Relaxed surfaces of ScNbO4 (I41)

Miller indices refer to the conventional cell with roughly a = 9.5 Å, c = 6.3 Å. A slab's termination, or an adsorbate's site, needn't be the most stable one. Unless it was free, the lattice is the bulk crystal's, which may come from another functional.

A (110) slab (8 Nb, 32 O and 8 Sc atoms), relaxed in r2SCAN:
48
Lattice="6.2819 0 0 3.1409 6.7555 0 0 0 27.7567" pbc="T T F"
O 3.052 1.612 7.338
O 6.391 1.781 7.457
Nb 1.64 1.687 8.459
Sc 4.697 1.691 8.563
O 4.597 3.859 8.578
O 7.982 6.298 8.631
O 7.947 3.77 8.705
O 4.584 6.39 8.71
Nb 3.142 5.049 9.037
Sc 6.274 5.101 8.974
O 3.072 1.651 9.977
O 6.288 1.751 10.076
O 3.174 5 10.878
O 6.196 5.121 10.934
Nb 6.304 1.654 11.919
Sc 3.135 1.668 11.985
O 1.454 0.315 12.142
O 4.815 0.402 12.127
O 4.783 3.058 12.14
O 1.46 2.954 12.208
Sc 7.838 5.058 12.292
Nb 4.761 5.014 12.397
O 3.245 5.043 13.52
O 6.192 5.106 13.58
O 6.192 1.65 14.176
O 3.245 1.712 14.237
Nb 4.761 1.742 15.36
Sc 1.556 1.698 15.465
O 7.742 3.801 15.548
O 4.783 3.697 15.617
O 4.815 6.354 15.63
O 7.736 6.441 15.615
Sc 3.135 5.087 15.772
Nb 6.304 5.102 15.837
O 6.196 1.635 16.823
O 3.174 1.756 16.879
O 6.288 5.004 17.68
O 3.072 5.105 17.78
Nb 3.142 1.707 18.72
Sc 6.274 1.655 18.783
O 4.584 0.366 19.046
O 1.7 0.458 19.126
O 1.665 2.986 19.051
O 4.597 2.896 19.179
Sc 4.697 5.065 19.194
Nb 7.922 5.069 19.298
O 6.391 4.974 20.3
O 3.052 5.144 20.419

A (130) slab (16 Nb, 64 O and 16 Sc atoms), relaxed in r2SCAN:
96
Lattice="6.2819 0 0 3.1409 15.1058 0 0 0 30.954" pbc="T T F"
O 6.425 5.645 7.448
O 3.076 5.928 7.381
Nb 1.66 5.715 8.509
Sc 4.72 5.582 8.584
O 1.63 7.422 9.409
O 4.608 7.438 9.449
O 3.024 4.764 9.627
O 6.343 4.917 9.82
Nb 3.169 8.379 10.444
Sc 6.265 8.395 10.449
O 6.191 12.02 10.408
O 7.978 9.589 10.637
O 3.244 12.073 10.565
O 4.586 9.635 10.725
O 1.474 2.666 11.02
O 4.816 2.8 11.031
Nb 6.353 3.768 11.363
Sc 3.115 3.812 11.483
Nb 4.78 11.635 11.467
Sc 7.836 11.54 11.553
O 3.148 7.424 11.987
O 6.2 7.471 12.132
O 4.707 5.128 12.246
O 1.495 4.965 12.287
O 7.734 13.432 12.542
O 4.795 13.32 12.592
O 6.199 10.814 12.741
O 3.149 10.881 12.889
Sc 1.546 6.678 13.291
O 6.183 2.933 13.431
Nb 4.753 6.616 13.353
O 3.254 2.924 13.517
Nb 6.29 14.306 13.494
Sc 3.129 14.356 13.464
O 1.689 0.472 13.693
O 4.584 0.515 13.804
O 4.59 8.647 14.038
O 7.956 8.721 14.075
O 3.241 6.231 14.42
Nb 4.764 2.477 14.536
O 6.18 6.197 14.483
Nb 3.169 9.867 14.453
Sc 6.268 9.87 14.537
Sc 1.558 2.421 14.582
O 6.298 13.401 15.088
O 3.071 13.475 15.213
O 4.61 10.931 15.323
O 7.898 11.077 15.282
O 1.469 4.175 15.631
O 6.212 1.631 15.741
O 4.757 4.029 15.672
O 3.157 1.705 15.866
Sc 3.127 5.236 16.417
Nb 7.905 12.629 16.418
Sc 4.699 12.685 16.372
Nb 6.31 5.239 16.501
O 3.039 8.909 16.471
O 6.381 8.875 16.534
O 4.815 6.384 16.879
O 1.449 6.459 16.916
O 7.725 14.591 17.15
O 4.83 14.634 17.261
O 6.395 12.182 17.437
Sc 6.27 0.75 17.49
Nb 3.149 0.8 17.46
O 3.042 12.173 17.523
Nb 7.894 8.49 17.601
Sc 4.687 8.427 17.663
O 6.29 4.225 18.066
O 3.058 4.292 18.213
O 4.593 1.674 18.412
O 1.654 1.786 18.362
O 7.848 9.978 18.708
O 4.636 10.141 18.667
O 3.059 7.635 18.822
O 6.289 7.682 18.967
Sc 4.695 3.566 19.401
Nb 1.639 3.471 19.487
Sc 6.256 11.294 19.472
Nb 3.212 11.338 19.591
O 7.957 12.306 19.923
O 4.614 12.44 19.934
O 1.445 5.471 20.229
O 4.837 5.517 20.317
O 6.385 3.033 20.389
O 3.05 3.086 20.546
Sc 3.124 6.711 20.505
Nb 6.31 6.727 20.51
O 3.202 10.189 21.134
O 6.165 10.342 21.327
O 4.771 7.684 21.545
O 7.749 7.668 21.505
Nb 4.801 9.391 22.445
Sc 7.861 9.524 22.37
O 3.284 9.461 23.506
O 6.217 9.178 23.573
